Relaxed structures from a DFT study of HF adsorbed on β-Si3N4(0001) with 6.0 NH2 and 6.0 NH per nm²

They can include metastable forms and reference structures, such as a clean host or a free molecule. Learned potentials proposed many of the starting structures, and made any amorphous part.

A slab (FH46N69Si45), relaxed in r2SCAN+rVV10 with the first 60 atoms held:
161
Lattice="13.1581 0 0 -6.5791 11.3953 0 0 0 26" pbc="T T F"
H 10.907 0.976 5
H 6.859 1.361 5
H 1.971 1.461 5
H 4.328 4.775 5
H 0.28 5.159 5
H 8.55 5.26 5
H -2.251 8.573 5
H 6.859 8.957 5
H 1.971 9.058 5
H 4.546 1.866 5.36
H -0.657 2.727 5.36
H 9.268 3.005 5.359
H -2.033 5.664 5.36
H 5.922 6.525 5.36
H 2.689 6.803 5.359
H 4.546 9.463 5.36
H -0.657 10.323 5.36
H -3.89 10.602 5.359
N 8.772 0 6.197
Si 10.487 0.212 6.197
Si 7.731 1.379 6.197
Si 1.52 2.207 6.197
N -0.203 2.392 6.197
N 4.609 2.426 6.197
N 8.752 2.779 6.197
N 2.193 3.798 6.197
Si 3.908 4.011 6.197
Si 1.152 5.177 6.197
Si 8.099 6.006 6.197
N -1.97 6.225 6.197
N 6.376 6.191 6.197
N 2.173 6.577 6.197
N -4.386 7.597 6.197
Si -2.672 7.809 6.197
Si 7.731 8.975 6.197
Si 1.52 9.804 6.197
N -0.203 9.989 6.197
N 4.609 10.023 6.197
N -4.406 10.375 6.197
N 4.386 0 7.649
N 10.985 1.02 7.649
N 1.97 1.372 7.649
N 6.782 1.406 7.649
Si 5.059 1.591 7.649
Si -1.152 2.42 7.649
Si 9.251 3.586 7.649
N -2.193 3.799 7.649
N 4.406 4.818 7.649
N 0.203 5.205 7.649
N 8.549 5.171 7.649
Si -1.52 5.389 7.649
Si 5.427 6.218 7.649
Si 2.672 7.384 7.649
N 4.386 7.597 7.649
N -2.173 8.617 7.649
N 1.97 8.969 7.649
N 6.782 9.003 7.649
Si 5.059 9.188 7.649
Si -1.152 10.017 7.649
Si -3.908 11.183 7.649
N 8.772 0 9.13
Si 10.493 0.197 9.101
Si 7.738 1.39 9.102
Si 1.508 2.208 9.101
N -0.218 2.391 9.094
N 4.619 2.414 9.096
N 8.761 2.792 9.096
N 2.193 3.798 9.124
Si 3.913 3.998 9.103
Si 1.162 5.187 9.099
Si 8.086 6.009 9.095
N -1.964 6.213 9.097
N 6.36 6.186 9.096
N 2.179 6.592 9.095
N 8.77 7.597 9.125
Si -2.669 7.802 9.102
Si 7.736 8.989 9.107
Si 1.504 9.805 9.102
N -0.221 9.989 9.097
N 4.62 10.008 9.098
N -4.399 10.39 9.094
N 8.543 5.177 10.548
Si -1.499 5.383 10.548
N 10.988 1.003 10.555
N 1.956 1.381 10.554
N 6.796 1.425 10.558
Si 5.075 1.591 10.56
Si -1.16 2.404 10.554
Si 9.252 3.6 10.554
N 4.4 4.803 10.557
N 0.219 5.205 10.553
Si 5.409 6.203 10.552
Si 2.666 7.404 10.555
N -2.18 8.606 10.555
N 1.952 8.976 10.556
N 6.8 9.012 10.564
Si 5.084 9.182 10.562
Si -1.166 10.006 10.559
Si -3.913 11.199 10.556
N 4.386 0.004 10.652
N -2.188 3.797 10.652
N 4.386 7.596 10.652
N -0.154 2.414 11.937
N 4.571 2.462 11.942
N 8.763 2.729 11.948
N 6.423 6.187 11.927
N -1.991 6.274 11.921
N 2.164 6.531 11.938
N -0.16 10.009 11.942
N 4.565 10.05 11.941
N -4.421 10.331 11.931
Si 10.477 0.223 12.017
Si 7.721 1.365 12.022
Si 1.542 2.204 12.021
Si 3.902 4.033 12.033
Si 1.15 5.16 12.012
Si 8.115 6.03 11.989
Si -2.68 7.835 12.027
Si 1.536 9.807 12.02
Si 7.718 8.966 12.051
N 8.771 0.004 12.179
N 2.191 3.796 12.18
N -4.381 7.597 12.166
H 4.172 1.828 12.633
H 9.547 2.624 12.595
H -0.522 3.052 12.638
H 2.925 6.479 12.616
H 4.146 9.419 12.624
H -0.504 10.678 12.629
H 6.028 6.733 12.686
H -3.703 10.346 12.652
H -1.967 5.697 12.75
N 10.913 1.136 13.424
N 6.725 1.297 13.431
N 2.092 1.377 13.433
H 8.301 4.176 13.384
N 4.291 4.934 13.446
N 0.16 5.132 13.448
N 2.109 8.984 13.427
N 8.443 5.179 13.498
N -2.249 8.686 13.452
N 6.834 8.97 13.506
H 1.743 0.447 13.612
H 11.9 1.29 13.574
H 6.068 2.049 13.579
H 1.818 8.028 13.57
H -1.295 8.939 13.649
H 6.035 9.569 13.629
H 5.23 5.165 13.736
H -0.242 6.019 13.721
H 9.366 5.321 13.888
H 0.65 4.735 14.24
H 6.859 8.194 14.154
H 10.469 0.806 14.271
H 7.219 1.07 14.283
H 2.11 1.933 14.276
H 3.721 4.721 14.252
H -2.816 8.555 14.275
H 2.072 9.518 14.283
H 7.456 5.758 14.422
F 6.722 6.215 14.972

A slab (FH46N69Si45), relaxed in r2SCAN+rVV10 with the first 60 atoms held:
161
Lattice="13.1581 0 0 -6.5791 11.3953 0 0 0 26" pbc="T T F"
H 10.907 0.976 5
H 6.859 1.361 5
H 1.971 1.461 5
H 4.328 4.775 5
H 0.28 5.159 5
H 8.55 5.26 5
H -2.251 8.573 5
H 6.859 8.957 5
H 1.971 9.058 5
H 4.546 1.866 5.36
H -0.657 2.727 5.36
H 9.268 3.005 5.359
H -2.033 5.664 5.36
H 5.922 6.525 5.36
H 2.689 6.803 5.359
H 4.546 9.463 5.36
H -0.657 10.323 5.36
H -3.89 10.602 5.359
N 8.772 0 6.197
Si 10.487 0.212 6.197
Si 7.731 1.379 6.197
Si 1.52 2.207 6.197
N -0.203 2.392 6.197
N 4.609 2.426 6.197
N 8.752 2.779 6.197
N 2.193 3.798 6.197
Si 3.908 4.011 6.197
Si 1.152 5.177 6.197
Si 8.099 6.006 6.197
N -1.97 6.225 6.197
N 6.376 6.191 6.197
N 2.173 6.577 6.197
N -4.386 7.597 6.197
Si -2.672 7.809 6.197
Si 7.731 8.975 6.197
Si 1.52 9.804 6.197
N -0.203 9.989 6.197
N 4.609 10.023 6.197
N -4.406 10.375 6.197
N 4.386 0 7.649
N 10.985 1.02 7.649
N 1.97 1.372 7.649
N 6.782 1.406 7.649
Si 5.059 1.591 7.649
Si -1.152 2.42 7.649
Si 9.251 3.586 7.649
N -2.193 3.799 7.649
N 4.406 4.818 7.649
N 0.203 5.205 7.649
N 8.549 5.171 7.649
Si -1.52 5.389 7.649
Si 5.427 6.218 7.649
Si 2.672 7.384 7.649
N 4.386 7.597 7.649
N -2.173 8.617 7.649
N 1.97 8.969 7.649
N 6.782 9.003 7.649
Si 5.059 9.188 7.649
Si -1.152 10.017 7.649
Si -3.908 11.183 7.649
N 8.77 0 9.126
Si 10.489 0.205 9.102
Si 7.736 1.392 9.107
Si 1.504 2.208 9.102
N -0.221 2.392 9.097
N 4.619 2.411 9.098
N 8.76 2.793 9.094
N 2.193 3.799 9.13
Si 3.914 3.996 9.102
Si 1.159 5.188 9.103
Si 8.087 6.007 9.101
N -1.96 6.212 9.096
N 6.361 6.189 9.094
N 2.182 6.59 9.096
N -4.385 7.596 9.125
Si -2.666 7.797 9.103
Si 7.741 8.985 9.099
Si 1.507 9.807 9.096
N -0.219 9.985 9.096
N 4.615 10.012 9.097
N -4.4 10.39 9.095
N 1.964 8.975 10.549
Si 5.081 9.182 10.548
N 10.979 1.009 10.555
N 1.952 1.379 10.557
N 6.8 1.416 10.564
Si 5.083 1.586 10.562
Si -1.167 2.409 10.559
Si 9.245 3.602 10.556
N 4.408 4.802 10.555
N 0.217 5.224 10.559
N 8.535 5.179 10.554
Si -1.505 5.39 10.56
Si 5.419 6.203 10.554
Si 2.673 7.399 10.554
N -2.179 8.601 10.557
N 6.798 9.004 10.553
Si -1.17 10.002 10.553
Si -3.913 11.202 10.555
N 4.386 -0.001 10.653
N -2.193 3.802 10.653
N 4.391 7.595 10.653
N -0.16 2.413 11.941
N 4.564 2.453 11.941
N 8.738 2.733 11.932
N 6.425 6.212 11.937
N -2.009 6.261 11.942
N 2.184 6.528 11.948
N -0.156 9.985 11.927
N 4.586 10.072 11.921
N -4.414 10.329 11.938
Si 10.477 0.239 12.027
Si 1.536 2.211 12.021
Si 3.898 4.022 12.017
Si 1.143 5.163 12.023
Si 8.121 6.003 12.022
Si -2.678 7.831 12.033
Si 7.729 8.958 12.012
Si 1.535 9.828 11.99
Si 7.717 1.369 12.05
N 8.777 0 12.168
N 2.192 3.802 12.18
N 8.77 7.595 12.18
H 4.143 1.822 12.622
H -0.504 3.083 12.629
H -2.408 5.627 12.633
H 2.966 6.426 12.596
H 6.056 6.849 12.638
H -3.654 10.277 12.616
H 9.458 2.745 12.651
H 4.587 9.487 12.745
H -0.549 10.538 12.683
N 2.108 1.387 13.427
N 4.333 4.934 13.425
N 0.147 5.099 13.432
N 8.672 5.176 13.433
H 1.718 7.978 13.395
N -2.287 8.733 13.446
N 6.739 8.931 13.447
N 10.91 1.091 13.451
N 6.825 1.367 13.5
N 1.862 8.982 13.502
H 1.818 0.431 13.57
H 11.866 1.34 13.645
H 6.027 1.966 13.626
H 8.324 4.245 13.612
H 5.321 5.087 13.576
H -0.511 5.85 13.579
H -1.346 8.962 13.73
H 6.322 9.815 13.708
H 2.784 9.124 13.896
H 6.868 0.603 14.159
H 7.232 8.549 14.243
H 10.348 0.953 14.276
H 2.069 1.921 14.283
H 3.89 4.603 14.271
H 0.642 4.875 14.284
H 8.688 5.732 14.276
H -2.851 8.516 14.254
H 0.871 9.564 14.431
F 0.143 10.021 14.982

A slab (FH46N69Si45), relaxed in r2SCAN+rVV10 with the first 60 atoms held:
161
Lattice="13.1581 0 0 -6.5791 11.3953 0 0 0 26" pbc="T T F"
H 10.907 0.976 5
H 6.859 1.361 5
H 1.971 1.461 5
H 4.328 4.775 5
H 0.28 5.159 5
H 8.55 5.26 5
H -2.251 8.573 5
H 6.859 8.957 5
H 1.971 9.058 5
H 4.546 1.866 5.36
H -0.657 2.727 5.36
H 9.268 3.005 5.359
H -2.033 5.664 5.36
H 5.922 6.525 5.36
H 2.689 6.803 5.359
H 4.546 9.463 5.36
H -0.657 10.323 5.36
H -3.89 10.602 5.359
N 8.772 0 6.197
Si 10.487 0.212 6.197
Si 7.731 1.379 6.197
Si 1.52 2.207 6.197
N -0.203 2.392 6.197
N 4.609 2.426 6.197
N 8.752 2.779 6.197
N 2.193 3.798 6.197
Si 3.908 4.011 6.197
Si 1.152 5.177 6.197
Si 8.099 6.006 6.197
N -1.97 6.225 6.197
N 6.376 6.191 6.197
N 2.173 6.577 6.197
N -4.386 7.597 6.197
Si -2.672 7.809 6.197
Si 7.731 8.975 6.197
Si 1.52 9.804 6.197
N -0.203 9.989 6.197
N 4.609 10.023 6.197
N -4.406 10.375 6.197
N 4.386 0 7.649
N 10.985 1.02 7.649
N 1.97 1.372 7.649
N 6.782 1.406 7.649
Si 5.059 1.591 7.649
Si -1.152 2.42 7.649
Si 9.251 3.586 7.649
N -2.193 3.799 7.649
N 4.406 4.818 7.649
N 0.203 5.205 7.649
N 8.549 5.171 7.649
Si -1.52 5.389 7.649
Si 5.427 6.218 7.649
Si 2.672 7.384 7.649
N 4.386 7.597 7.649
N -2.173 8.617 7.649
N 1.97 8.969 7.649
N 6.782 9.003 7.649
Si 5.059 9.188 7.649
Si -1.152 10.017 7.649
Si -3.908 11.183 7.649
Si 10.491 0.198 9.101
Si 7.738 1.387 9.105
Si 1.507 2.209 9.106
N -0.22 2.39 9.094
N 4.62 2.416 9.096
N 8.756 2.794 9.094
N 2.193 3.8 9.122
Si 3.912 3.999 9.102
Si 1.16 5.189 9.101
Si 8.082 6.006 9.103
N -1.962 6.213 9.096
N 6.357 6.189 9.098
N 2.181 6.592 9.096
N 8.771 7.597 9.133
Si -2.669 7.795 9.093
Si 7.736 8.988 9.103
Si 1.509 9.804 9.101
N -0.217 9.985 9.094
N 4.62 10.008 9.097
N -4.399 10.388 9.097
N 2.193 11.392 9.122
N -2.173 8.604 10.549
Si -1.165 10.015 10.545
N 4.387 0.003 10.632
N 10.978 1.002 10.553
N 1.955 1.387 10.561
N 6.803 1.41 10.563
Si 5.086 1.586 10.551
Si -1.169 2.402 10.553
Si 9.245 3.604 10.553
N 10.964 3.798 10.643
N 4.409 4.797 10.56
N 0.217 5.218 10.555
N 8.533 5.182 10.56
Si -1.499 5.378 10.552
Si 5.411 6.204 10.56
Si 2.661 7.399 10.562
N 1.946 8.972 10.558
N 6.797 9.007 10.561
Si 5.075 9.184 10.561
Si -3.913 11.212 10.552
N 4.382 7.596 10.656
N -0.173 2.398 11.933
N 4.566 2.449 11.932
N 8.748 2.742 11.936
N -2.017 6.248 11.936
N 6.418 6.218 11.944
N 2.161 6.523 11.944
N -0.17 10.001 11.937
N 4.566 10.056 11.94
N -4.398 10.317 11.923
Si 10.467 0.231 12.023
Si 7.731 1.377 12.045
Si 1.518 2.207 12.044
Si 3.892 4.016 12.022
Si 1.142 5.149 12.023
Si 8.11 6.001 12.027
Si -2.701 7.807 11.974
Si 7.723 8.971 12.028
Si 1.532 9.808 12.02
N 2.194 3.791 12.159
N -4.388 7.6 12.202
N 2.181 11.392 12.162
H 9.495 2.709 12.628
H -0.533 3.033 12.641
H -2.446 5.613 12.611
H 2.915 6.48 12.628
H 6.071 6.883 12.632
H 4.156 9.425 12.628
H 4.413 1.818 12.709
H -3.841 10.561 12.735
H -0.593 10.565 12.668
N 10.88 1.128 13.433
N 4.328 4.902 13.438
N 0.154 5.053 13.429
N 8.679 5.182 13.439
N 6.736 8.917 13.441
N 2.077 8.986 13.434
N 1.798 1.416 13.543
N 6.896 1.514 13.54
H -1.084 8.499 13.499
N -2.098 8.597 13.471
H 1.344 0.515 13.621
H 6.287 2.318 13.607
H 8.388 4.223 13.575
H 5.303 5.107 13.596
H -0.523 5.768 13.635
H 1.807 8.026 13.584
H 6.053 9.649 13.571
H 11.844 1.321 13.655
H -2.23 9.92 13.746
H 2.728 1.319 13.927
H 6.424 0.725 13.961
F -2.241 10.982 13.972
H 10.326 0.932 14.254
H 3.864 4.604 14.284
H 0.585 4.666 14.255
H 8.58 5.714 14.292
H -2.484 8.091 14.264
H 7.219 8.7 14.301
H 2.073 9.528 14.286
